Relaxed structures from a DFT study of B on In's site at the I1 stacking fault on (0001) in InN (P63mc)

They can include metastable forms and reference structures, such as a clean host or a free molecule. Learned potentials proposed many of the starting structures, and made any amorphous part.

A guest at one site (BIn107N108), relaxed in r2SCAN:
216
Lattice="10.6427 -6.1446 0 0 12.2892 0 -1.7738 1.0241 25.7689" pbc="T T T"
In 5.305 -3.058 0.012
In 3.531 0.009 -0.001
In 7.075 0.011 0.017
In 5.305 3.082 -0.001
In 8.848 3.079 0.012
In 7.073 6.15 0.012
In 10.631 6.149 0.009
In 3.537 6.152 0.009
In 1.758 9.233 0.012
N 8.836 -3.063 2.167
N 5.295 -3.044 2.189
N 3.525 0.02 2.167
N 7.062 0.019 2.196
N 1.742 3.09 2.151
N 5.293 3.081 2.167
N 8.831 3.081 2.189
N 7.057 6.148 2.19
N -0.025 6.168 2.167
N 3.538 6.153 2.184
N 1.752 9.248 2.19
N -0.012 12.293 2.184
In 1.773 -0.993 2.909
In 5.282 -0.996 2.901
In 8.847 -1.012 2.858
In -0.024 2.064 2.86
In 3.511 2.069 2.856
In 7.051 2.068 2.901
In 1.748 5.133 2.86
In 5.294 5.106 2.908
In 8.845 5.136 2.87
In -0.023 8.215 2.873
In 3.522 8.206 2.87
In 7.064 8.202 2.873
N 8.85 -1.013 5.027
N -0.039 2.062 5.017
N 3.476 2.089 5.006
N 1.742 5.147 5.017
N 8.838 5.139 5.041
N -0.024 8.238 5.047
N 3.516 8.21 5.041
N 7.044 8.191 5.047
N 1.805 -0.959 5.102
N 5.261 -0.973 5.089
N 7.021 2.075 5.089
N 5.281 5.061 5.102
In 8.834 -3.07 5.72
In 5.282 -3.043 5.728
In -0.027 0.024 5.72
In 7.084 0.006 5.726
In 8.824 3.092 5.728
In 7.047 6.134 5.743
In -0.02 6.173 5.72
In 3.514 6.156 5.72
In 1.758 9.264 5.744
In 3.542 0.131 5.848
In 5.205 3.011 5.847
In 1.723 3.102 5.779
N 8.798 -3.093 7.885
N 5.273 -3.02 7.898
N 7.118 -0.014 7.886
N 1.708 3.11 7.887
N 8.8 3.088 7.898
N 6.994 6.068 7.917
N -0.018 6.216 7.885
N 3.532 6.157 7.886
N 1.789 9.343 7.917
N -0.018 12.296 7.886
N 3.663 0.434 8.1
N 5.003 2.755 8.099
In -0.003 2.077 8.53
In 1.748 5.109 8.53
In 5.344 -0.979 8.596
In 8.892 -1.037 8.563
In 1.825 -0.855 8.6
In 7.067 2.006 8.597
In 5.2 4.992 8.599
In 8.842 5.137 8.583
In 3.52 8.208 8.583
In 7.032 8.164 8.57
In -0.007 8.261 8.57
B 4.004 1.785 8.771
N 3.702 1.958 10.276
N 1.799 -1.006 10.748
N 8.907 -1.046 10.732
N 0.03 2.023 10.706
N 1.81 5.107 10.707
N 5.318 5.09 10.747
N 8.879 5.109 10.748
N 0.027 8.192 10.737
N 3.563 8.19 10.748
N 7.11 8.169 10.737
N 5.368 -1.046 10.751
N 7.138 2.019 10.751
In 1.874 3.014 11.198
In 8.902 -3.099 11.411
In 0.007 -0.003 11.432
In 3.594 0.013 11.351
In 7.143 -0.028 11.446
In 5.333 3.025 11.351
In 8.896 3.06 11.44
In 0.039 6.129 11.411
In 3.554 6.14 11.432
In 7.095 6.122 11.426
In 1.793 9.228 11.426
In 5.345 9.2 11.44
N 1.841 3.033 13.433
N 3.577 0.014 13.532
N 5.324 3.039 13.532
N 5.345 -3.079 13.613
N 8.899 -3.094 13.589
N 7.127 -0.019 13.614
N 8.887 3.055 13.613
N 0.033 6.129 13.589
N 3.566 6.138 13.604
N 7.103 6.127 13.602
N 1.793 9.219 13.602
N 0.015 12.277 13.604
In 0.066 4.058 14.227
In 7.131 -2.068 14.304
In 3.569 -2.036 14.278
In 1.799 1.024 14.253
In 5.347 1.009 14.285
In 8.903 1.003 14.304
In 3.56 4.074 14.253
In 7.095 4.071 14.278
In 1.795 7.167 14.298
In 5.336 7.16 14.307
In 8.881 7.151 14.298
In 0.015 10.233 14.307
N 1.79 1.021 16.432
N 0.029 4.079 16.414
N 3.558 4.083 16.432
N 7.113 -2.058 16.473
N 3.561 -2.046 16.452
N 5.334 1.016 16.455
N 8.886 1.013 16.473
N 7.099 4.083 16.452
N 1.787 7.164 16.468
N 5.332 7.162 16.475
N 8.879 7.159 16.468
N 0.011 10.234 16.475
In 8.896 -3.078 17.148
In 0.018 6.123 17.148
In 5.332 -3.075 17.16
In 0.018 -0.002 17.152
In 3.557 -0.001 17.156
In 7.107 -0.007 17.16
In 1.79 3.062 17.152
In 5.327 3.064 17.156
In 8.876 3.064 17.16
In 3.558 6.129 17.152
In 7.106 6.132 17.159
In 1.79 9.213 17.159
N 5.323 -3.073 19.332
N 8.877 -3.073 19.324
N 0.007 0 19.326
N 3.55 -0.001 19.328
N 7.098 -0.002 19.333
N 1.778 3.07 19.324
N 5.323 3.07 19.328
N 8.87 3.071 19.332
N 0.004 6.138 19.324
N 3.551 6.139 19.327
N 7.098 6.14 19.331
N 1.779 9.216 19.331
In 8.872 -5.122 20.024
In 7.1 -2.051 20.026
In 3.55 -2.048 20.033
In 1.777 1.023 20.03
In 5.324 1.023 20.029
In 8.874 1.021 20.027
In 0.005 4.093 20.031
In 3.55 4.094 20.03
In 7.096 4.094 20.033
In 1.777 7.166 20.024
In 5.324 7.166 20.026
In 0.003 10.24 20.026
N 3.54 -2.044 22.205
N 7.087 -2.045 22.202
N 1.768 1.027 22.201
N 5.314 1.028 22.201
N 8.862 1.029 22.202
N -0.007 4.1 22.203
N 3.542 4.099 22.202
N 7.088 4.101 22.205
N 1.768 7.175 22.198
N 5.316 7.172 22.2
N 8.861 7.17 22.198
N -0.006 10.244 22.2
In 8.86 -3.072 22.898
In -0.008 0.003 22.897
In 3.542 0.004 22.903
In 7.087 0.004 22.901
In 1.768 3.076 22.899
In 5.315 3.075 22.903
In 8.863 3.079 22.903
In 3.541 6.149 22.897
In 7.088 6.149 22.906
In -0.005 6.151 22.898
In 1.766 9.221 22.906
In 5.313 9.219 22.903
N 8.849 -3.069 25.07
N -0.014 0.01 25.068
N 3.534 0.01 25.075
N 7.075 0.011 25.076
N 1.759 3.081 25.069
N 5.306 3.079 25.075
N 8.853 3.089 25.078
N -0.013 6.16 25.07
N 3.532 6.152 25.068
N 7.078 6.153 25.083
N 1.757 9.227 25.083
N 5.299 9.222 25.078
In 7.076 -2.041 25.765
In 8.853 1.037 25.765
In -0.019 4.107 25.756

A guest at one site (BIn107N108), relaxed in r2SCAN:
216
Lattice="10.6427 -6.1446 0 0 12.2892 0 -1.7738 1.0241 25.7689" pbc="T T T"
In 5.323 -3.067 0.013
In 8.872 -3.074 0.013
In 0.003 0.003 0.016
In 7.093 0.003 0.017
In 8.867 3.071 0.013
In 0.005 6.146 0.013
In 3.547 6.143 0.016
In 7.091 6.146 0.013
In 1.772 9.223 0.013
N 5.324 -3.06 2.19
N 8.876 -3.078 2.19
N 0.007 0.006 2.196
N 3.547 -0.001 2.155
N 7.088 0.006 2.196
N 1.771 3.076 2.155
N 5.324 3.076 2.155
N 8.861 3.067 2.19
N 0.01 6.144 2.19
N 3.547 6.138 2.196
N 7.085 6.143 2.19
N 1.771 9.229 2.19
In 3.547 2.05 2.829
In 7.095 -4.095 2.883
In 1.79 -1.01 2.897
In 5.305 -1.01 2.896
In 8.87 -1.023 2.871
In 0.019 2.058 2.897
In 7.076 2.059 2.897
In 1.776 5.102 2.897
In 5.319 5.102 2.897
In 8.868 5.122 2.871
In 0 8.195 2.883
In 3.548 8.195 2.871
N 8.874 -1.025 5.042
N 3.548 2.05 4.968
N 8.865 5.12 5.042
N 3.548 8.2 5.041
N 7.095 -4.095 5.062
N 1.811 -0.99 5.079
N 5.285 -0.991 5.079
N 0.046 2.066 5.079
N 7.049 2.066 5.079
N 1.783 5.075 5.079
N 5.312 5.075 5.079
N 0 8.195 5.062
In 8.89 -3.076 5.739
In 5.316 -3.05 5.739
In 7.099 0 5.725
In 8.848 3.068 5.739
In 0.015 6.132 5.739
In 7.08 6.131 5.739
In 3.547 6.151 5.725
In 1.779 9.239 5.739
In -0.004 12.289 5.725
In 3.548 0.095 5.83
In 1.855 3.027 5.83
In 5.24 3.027 5.83
N 8.944 -3.102 7.909
N 5.311 -2.991 7.909
N 7.113 -0.009 7.885
N 8.794 3.043 7.909
N 0.064 6.098 7.909
N 7.031 6.097 7.909
N 3.547 6.167 7.885
N 1.784 9.299 7.909
N -0.018 12.28 7.885
N 3.548 0.453 8.041
N 2.164 2.849 8.041
N 4.931 2.848 8.041
In 7.095 -4.095 8.566
In 8.888 -1.033 8.58
In 1.819 -0.898 8.574
In 5.276 -0.899 8.574
In 0.131 2.027 8.574
In 6.965 2.027 8.574
B 3.548 2.05 8.601
In 1.858 5.021 8.574
In 5.237 5.021 8.574
In 8.85 5.111 8.58
In 0 8.195 8.566
In 3.548 8.216 8.58
N 3.548 2.05 10.27
N 7.095 -4.095 10.73
N 1.773 -1.004 10.73
N 5.322 -1.004 10.73
N 8.878 -1.027 10.743
N 0.015 2.04 10.73
N 7.08 2.04 10.73
N 1.79 5.114 10.73
N 5.306 5.114 10.73
N 8.86 5.117 10.743
N 0 8.195 10.73
N 3.548 8.205 10.743
In 3.548 0.078 11.304
In 1.84 3.036 11.304
In 5.255 3.036 11.304
In 5.324 -3.052 11.416
In 8.884 -3.082 11.416
In 7.104 -0.004 11.432
In 8.855 3.062 11.416
In 0.018 6.14 11.416
In 7.078 6.14 11.416
In 3.548 6.157 11.432
In 1.771 9.237 11.416
In -0.009 12.286 11.432
N 3.548 0.037 13.504
N 1.804 3.056 13.504
N 5.291 3.056 13.504
N 5.324 -3.059 13.593
N 8.878 -3.079 13.594
N 7.101 -0.002 13.603
N 8.86 3.065 13.593
N 0.012 6.143 13.594
N 7.084 6.143 13.594
N 3.548 6.153 13.603
N 1.771 9.23 13.594
N -0.006 12.287 13.604
In 3.548 -2.012 14.255
In 7.106 -2.05 14.296
In 1.778 1.028 14.266
In 5.317 1.028 14.266
In 8.877 1.018 14.296
In 0.029 4.081 14.256
In 3.548 4.093 14.266
In 7.066 4.081 14.255
In 1.776 7.181 14.297
In 5.319 7.182 14.296
In 8.861 7.162 14.297
In -0.011 10.239 14.296
N 3.548 -2.034 16.436
N 1.776 1.027 16.443
N 5.319 1.027 16.443
N 0.011 4.092 16.437
N 3.548 4.095 16.443
N 7.084 4.091 16.436
N 7.099 -2.048 16.467
N 8.871 1.023 16.467
N 1.775 7.174 16.467
N 5.32 7.174 16.467
N 8.866 7.167 16.468
N -0.004 10.242 16.467
In 5.317 -3.064 17.153
In 8.877 -3.07 17.152
In 0.003 0.003 17.153
In 3.548 0.006 17.155
In 7.092 0.003 17.152
In 1.778 3.071 17.154
In 5.318 3.072 17.155
In 8.861 3.075 17.153
In 0.003 6.139 17.152
In 3.548 6.143 17.153
In 7.091 6.139 17.151
In 1.778 9.226 17.151
N 5.319 -3.068 19.328
N 8.871 -3.07 19.328
N 0.002 0.002 19.328
N 3.548 0.002 19.329
N 7.094 0.003 19.327
N 1.775 3.073 19.328
N 5.321 3.073 19.329
N 8.866 3.075 19.328
N 0 6.144 19.328
N 3.548 6.145 19.328
N 7.094 6.143 19.327
N 1.776 9.222 19.327
In 8.867 -5.12 20.023
In 3.547 -2.046 20.032
In 7.095 -2.046 20.026
In 1.774 1.025 20.029
In 5.322 1.025 20.03
In 8.868 1.026 20.026
In 0.001 4.098 20.029
In 3.548 4.098 20.029
In 7.095 4.098 20.032
In 1.774 7.172 20.023
In 5.322 7.171 20.026
In 0 10.241 20.026
N 3.547 -2.048 22.207
N 7.093 -2.045 22.202
N 1.774 1.024 22.203
N 5.324 1.025 22.203
N 8.867 1.026 22.202
N -0.001 4.099 22.203
N 3.55 4.099 22.203
N 7.096 4.099 22.207
N 1.774 7.174 22.198
N 5.324 7.172 22.202
N 8.866 7.169 22.198
N 0 10.24 22.202
In 5.322 -3.071 22.906
In 8.866 -3.073 22.897
In 3.55 0.001 22.901
In 7.096 0.001 22.909
In 1.774 3.074 22.896
In 5.323 3.072 22.901
In 8.869 3.074 22.906
In 0.001 6.15 22.897
In 7.095 6.147 22.908
In 3.547 6.15 22.897
In 1.773 9.218 22.908
In -0.003 12.289 22.897
N 5.322 -3.07 25.082
N 8.866 -3.074 25.071
N 3.552 0.001 25.073
N 7.096 0.002 25.087
N 1.774 3.074 25.069
N 5.325 3.07 25.073
N 8.869 3.074 25.082
N 7.095 6.147 25.087
N 0.002 6.151 25.071
N 3.546 6.151 25.071
N 1.774 9.219 25.087
N -0.005 12.29 25.071
In 1.773 1.022 25.758
In -0.004 4.1 25.757
In 3.551 4.101 25.758

A guest at one site (BIn107N108), relaxed in r2SCAN:
216
Lattice="10.6427 -6.1446 0 0 12.2892 0 -1.7738 1.0241 25.7689" pbc="T T T"
N 5.321 -3.063 2.14
N 8.871 -3.069 2.147
N 0.003 0.003 2.138
N 3.548 0.004 2.15
N 7.091 0.004 2.136
N 1.775 3.076 2.149
N 8.867 3.074 2.147
N 0.002 6.149 2.147
N 3.548 6.149 2.144
N 7.094 6.149 2.146
N 1.774 9.225 2.14
N 5.321 3.076 2.15
In 7.094 -4.092 2.841
In 1.773 -1.021 2.848
In 5.324 -1.021 2.85
In 8.867 -1.019 2.839
In 0.001 2.05 2.844
In 7.095 2.049 2.845
In 3.548 2.052 2.849
In 1.775 5.126 2.846
In 5.321 5.126 2.847
In 8.87 5.124 2.841
In 0.001 8.198 2.842
In 3.548 8.199 2.839
N 5.325 -1.033 5.022
N 8.868 -1.028 5.013
N 0 2.042 5.016
N 3.548 2.042 5.02
N 7.095 2.04 5.018
N 1.774 5.115 5.019
N 5.322 5.115 5.019
N 8.867 5.112 5.016
N 0 8.186 5.017
N 3.548 8.186 5.014
N 7.095 8.186 5.015
N 1.774 11.255 5.02
In 8.867 -3.077 5.712
In 3.549 -0.008 5.714
In 7.098 -0.006 5.723
In 1.773 3.066 5.717
In 5.323 3.067 5.716
In 8.869 3.063 5.719
In -0.001 6.137 5.717
In 3.548 6.138 5.718
In 7.095 6.139 5.719
In 1.775 9.205 5.72
In 5.322 9.206 5.721
In -0.002 12.281 5.712
N 8.868 -3.085 7.884
N 3.55 -0.018 7.885
N 7.098 -0.014 7.897
N 8.867 3.047 7.894
N 1.774 3.056 7.889
N 5.322 3.059 7.887
N 0 6.124 7.89
N 3.548 6.125 7.891
N 7.093 6.131 7.894
N 1.774 9.19 7.895
N 5.324 9.191 7.895
N -0.002 12.271 7.883
In 5.323 -1.046 8.583
In 8.872 -1.043 8.596
In -0.003 2.031 8.58
In 3.55 2.031 8.581
In 7.087 2.034 8.601
In 1.774 5.104 8.592
In 5.32 5.103 8.596
In 8.868 5.099 8.582
In -0.003 8.168 8.599
In 3.551 8.168 8.6
In 7.105 8.178 8.6
In 1.774 11.245 8.575
N -0.002 2.019 10.748
N 3.55 2.019 10.749
N 8.868 5.085 10.75
N 1.774 11.233 10.741
N 5.323 -1.06 10.751
N 8.871 -1.049 10.771
N 7.069 2.029 10.779
N 1.774 5.091 10.766
N 5.32 5.095 10.771
N -0.007 8.15 10.777
N 3.555 8.15 10.778
N 7.123 8.174 10.779
In 3.546 -0.031 11.444
In 1.774 3.034 11.446
In 1.774 9.189 11.449
In 0.002 12.258 11.444
In 8.898 -3.089 11.496
In 7.088 -0.029 11.456
In 8.858 3.042 11.462
In 5.293 3.056 11.496
In 0.003 6.1 11.491
In 3.545 6.1 11.491
In 7.103 6.115 11.456
In 5.333 9.186 11.462
N 3.556 -0.043 13.607
N 7.094 -0.039 13.634
N 1.774 2.99 13.601
N 8.841 3.029 13.641
N 7.097 6.106 13.634
N 1.774 9.194 13.624
N 5.35 9.173 13.641
N -0.008 12.247 13.607
N 8.943 -3.08 13.697
N 5.248 3.065 13.697
N 0.015 6.068 13.685
N 3.533 6.068 13.685
In 7.13 -2.087 14.344
In 5.313 0.987 14.321
In 8.874 0.974 14.328
In 7.06 4.057 14.344
In 5.317 7.119 14.328
In 8.877 7.132 14.321
In 1.774 7.156 14.33
In -0.016 10.209 14.319
In 3.564 10.209 14.319
In 1.774 0.963 14.375
In 0.112 4.025 14.447
In 3.436 4.025 14.447
N 7.212 -2.099 16.517
N 1.774 0.945 16.483
N 5.323 1.004 16.486
N 8.89 0.955 16.497
N 6.979 4.045 16.517
N 5.3 7.1 16.498
N 8.868 7.149 16.486
N 1.774 7.193 16.49
N -0.054 10.189 16.484
N 3.602 10.189 16.484
N 0.435 3.978 16.7
N 3.113 3.977 16.7
In 3.523 -0.018 17.132
In 0.025 12.271 17.132
In 9.042 -3.112 17.199
In 7.094 -0.032 17.18
In 5.149 3.032 17.198
In 8.814 3.031 17.17
In 0.049 6.139 17.198
In 3.499 6.139 17.198
In 7.097 6.113 17.18
In 1.774 9.242 17.16
In 5.377 9.176 17.171
B 1.774 3.598 17.372
N 1.774 3.248 18.876
N 8.895 -3.057 19.347
N 5.332 -3.049 19.338
N -0.004 0.036 19.31
N 3.552 0.036 19.31
N 7.099 0.016 19.344
N 5.296 3.088 19.347
N 8.859 3.096 19.338
N 7.092 6.161 19.344
N 1.774 9.255 19.329
N 0.002 6.191 19.353
N 3.546 6.191 19.353
In 1.774 1.14 19.804
In 8.87 -5.11 20.023
In 3.549 -2.01 20.01
In 7.112 -2.034 20.022
In 5.321 1.034 20.023
In 8.864 1.051 20.036
In 0.035 4.126 19.953
In 3.513 4.126 19.953
In 7.079 4.111 20.021
In 1.774 7.219 20.039
In 5.327 7.195 20.037
In -0.001 10.279 20.01
N 1.774 1.098 22.032
N 0.022 4.114 22.129
N 3.525 4.114 22.128
N 8.868 -5.098 22.189
N 3.547 -2.018 22.182
N 7.102 -2.027 22.191
N 5.323 1.046 22.189
N 8.868 1.047 22.203
N 7.089 4.118 22.191
N 1.774 7.198 22.201
N 5.322 7.192 22.203
N 0.001 10.271 22.182
In 0.03 0.046 22.826
In 3.518 0.046 22.826
In 5.32 -3.043 22.883
In 8.885 -3.047 22.86
In 7.092 0.021 22.887
In 1.774 3.09 22.874
In 5.305 3.098 22.86
In 8.87 3.101 22.883
In 0.003 6.158 22.869
In 3.545 6.158 22.869
In 7.099 6.165 22.887
In 1.774 9.248 22.882
N 8.877 -3.054 25.036
N 0.013 0.023 25.011
N 3.535 0.023 25.01
N 1.774 3.085 25.041
N 5.314 3.091 25.035
N 0.001 6.153 25.042
N 3.547 6.153 25.042
N 5.321 -3.055 25.053
N 7.093 0.015 25.056
N 8.87 3.09 25.053
N 7.098 6.159 25.057
N 1.774 9.233 25.052
In 3.547 -2.022 25.734
In 7.1 -2.037 25.743
In -1.763 1.038 25.73
In 1.774 1.038 25.748
In 5.31 1.038 25.729
In 0.002 4.11 25.748
In 3.546 4.11 25.749
In 7.09 4.108 25.743
In -1.772 7.183 25.742
In 1.774 7.182 25.739
In 5.32 7.183 25.742
In 0.001 10.267 25.734

A guest at one site (BIn107N108), relaxed in r2SCAN:
216
Lattice="10.6427 -6.1446 0 0 12.2892 0 -1.7738 1.0241 25.7689" pbc="T T T"
N 5.324 -3.071 2.143
N 8.872 -3.075 2.144
N 0.003 -0.001 2.139
N 7.095 0 2.138
N 8.869 3.069 2.143
N 0.004 6.143 2.144
N 3.55 6.142 2.139
N 7.095 6.143 2.143
N 1.775 9.217 2.143
N 3.55 -0.002 2.151
N 1.776 3.071 2.15
N 5.324 3.071 2.151
In 5.326 -1.026 2.847
In 8.869 -1.024 2.838
In 0.001 2.045 2.845
In 3.55 2.047 2.849
In 7.099 2.045 2.847
In 1.777 5.121 2.845
In 5.323 5.121 2.846
In 8.87 5.119 2.839
In 0.002 8.193 2.841
In 3.55 8.192 2.839
In 7.096 8.191 2.841
In 1.774 11.263 2.846
N 5.326 -1.026 5.022
N 8.868 -1.024 5.014
N 0.001 2.046 5.019
N 3.55 2.047 5.022
N 7.099 2.046 5.022
N 1.776 5.12 5.019
N 5.326 5.121 5.02
N 8.87 5.118 5.016
N 0.002 8.194 5.017
N 3.55 8.193 5.016
N 7.095 8.191 5.017
N 1.776 11.261 5.02
In 8.869 -3.072 5.712
In 3.55 -0.004 5.716
In 7.097 -0.001 5.725
In 1.775 3.071 5.716
In 5.326 3.072 5.716
In 8.872 3.072 5.722
In 0 6.145 5.712
In 3.551 6.145 5.715
In 7.1 6.144 5.722
In 1.776 9.213 5.722
In 5.323 9.215 5.722
In 0.001 12.286 5.715
N 5.323 -3.074 7.9
N 8.869 -3.071 7.886
N 3.549 -0.005 7.889
N 7.094 0.001 7.902
N 1.776 3.071 7.891
N 5.326 3.073 7.889
N 8.871 3.071 7.9
N -0.001 6.144 7.886
N 3.553 6.144 7.888
N 7.101 6.145 7.9
N 1.776 9.211 7.9
N 0.003 12.285 7.888
In 7.101 -4.093 8.599
In 1.776 -1.025 8.591
In 5.318 -1.025 8.6
In 8.872 -1.026 8.591
In -0.002 2.045 8.58
In 3.554 2.045 8.581
In 7.094 2.051 8.6
In 1.776 5.124 8.58
In 5.323 5.119 8.591
In 8.876 5.12 8.6
In 0 8.186 8.599
In 3.552 8.186 8.6
N -0.004 2.044 10.75
N 1.776 5.126 10.75
N 7.108 -4.087 10.778
N 5.309 -1.021 10.778
N 8.87 -1.025 10.765
N 3.555 2.044 10.75
N 7.087 2.058 10.778
N 5.325 5.12 10.765
N 8.885 5.123 10.778
N -0.002 8.177 10.778
N 3.554 8.177 10.778
N 1.776 11.262 10.765
In 1.776 3.071 11.421
In 5.324 -3.074 11.472
In 8.888 -3.065 11.484
In 0.018 0.01 11.484
In 3.534 0.009 11.484
In 7.094 0.001 11.458
In 5.306 3.079 11.484
In 8.871 3.071 11.472
In 0.003 6.124 11.484
In 3.548 6.124 11.484
In 7.101 6.145 11.458
In 1.776 9.212 11.458
N 7.102 -0.004 13.635
N 1.776 3.071 13.564
N 7.092 6.14 13.635
N 1.776 9.222 13.635
N 5.323 -3.074 13.657
N 8.916 -3.059 13.673
N 0.037 0.031 13.673
N 3.514 0.031 13.673
N 5.278 3.085 13.673
N 8.871 3.071 13.657
N 0.012 6.097 13.673
N 3.539 6.097 13.673
In 7.118 -2.056 14.339
In 3.545 -2.028 14.339
In 5.328 1.02 14.327
In 8.887 1.008 14.339
In 7.076 4.088 14.339
In 1.776 7.173 14.327
In 5.307 7.152 14.339
In 8.866 7.165 14.327
In 0.007 10.261 14.339
In 1.776 1.116 14.428
In 0.083 4.048 14.428
In 3.468 4.048 14.428
N 7.172 -2.081 16.509
N 3.539 -1.969 16.509
N 5.34 1.013 16.487
N 8.935 0.974 16.509
N 7.022 4.063 16.509
N 5.258 7.118 16.509
N 1.775 7.187 16.487
N 8.854 7.158 16.487
N 0.012 10.32 16.509
N 1.776 1.474 16.64
N 0.392 3.87 16.64
N 3.158 3.869 16.64
In 5.323 -3.074 17.166
In 9.002 -3.094 17.175
In 7.116 -0.012 17.177
In 0.049 0.123 17.175
In 3.502 0.123 17.174
In 5.192 3.05 17.175
B 1.776 3.072 17.2
In 8.871 3.071 17.166
In 0.085 6.04 17.175
In 3.465 6.04 17.175
In 7.078 6.132 17.177
In 1.776 9.237 17.177
N 1.776 3.071 18.87
N 5.323 -3.074 19.331
N 8.886 -3.08 19.332
N 0.004 0.015 19.331
N 3.548 0.015 19.331
N 7.104 -0.005 19.339
N 5.308 3.064 19.332
N 8.871 3.071 19.331
N 0.015 6.134 19.332
N 3.536 6.134 19.332
N 7.09 6.139 19.34
N 1.776 9.223 19.339
In 1.776 1.101 19.907
In 0.07 4.056 19.907
In 3.482 4.056 19.907
In 7.111 -2.058 20.013
In 3.55 -2.034 20.013
In 5.331 1.018 20.023
In 8.885 1.015 20.013
In 7.083 4.087 20.013
In 1.776 7.176 20.023
In 5.309 7.16 20.013
In 8.863 7.163 20.023
In 0.002 10.256 20.013
N 1.776 1.055 22.101
N 0.03 4.079 22.102
N 3.521 4.079 22.102
N 7.102 -2.052 22.184
N 3.549 -2.044 22.184
N 5.326 1.021 22.189
N 8.876 1.02 22.184
N 7.092 4.092 22.184
N 1.776 7.17 22.189
N 5.318 7.164 22.184
N 8.868 7.166 22.189
N 0.002 10.245 22.184
In 8.891 -3.067 22.849
In 0.018 0.013 22.849
In 3.533 0.013 22.849
In 5.303 3.078 22.849
In 0.006 6.122 22.849
In 3.545 6.122 22.849
In 5.323 -3.074 22.875
In 7.099 -0.003 22.878
In 1.776 3.071 22.881
In 8.871 3.071 22.875
In 7.095 6.142 22.877
In 1.776 9.218 22.877
N 5.323 -3.073 25.048
N 8.879 -3.069 25.029
N 0.01 0.004 25.028
N 3.542 0.004 25.028
N 7.097 -0.001 25.05
N 1.776 3.071 25.047
N 5.315 3.075 25.028
N 8.871 3.071 25.048
N 0.003 6.134 25.029
N 3.549 6.134 25.028
N 7.098 6.144 25.049
N 1.776 9.215 25.049
In 7.102 -2.052 25.737
In 3.55 -2.044 25.737
In -1.767 1.025 25.73
In 1.776 1.022 25.748
In 5.318 1.026 25.729
In 0.002 4.095 25.747
In 3.55 4.095 25.748
In 7.092 4.092 25.737
In -1.767 7.165 25.737
In 1.776 7.162 25.73
In 5.319 7.165 25.736
In 0.002 10.245 25.736
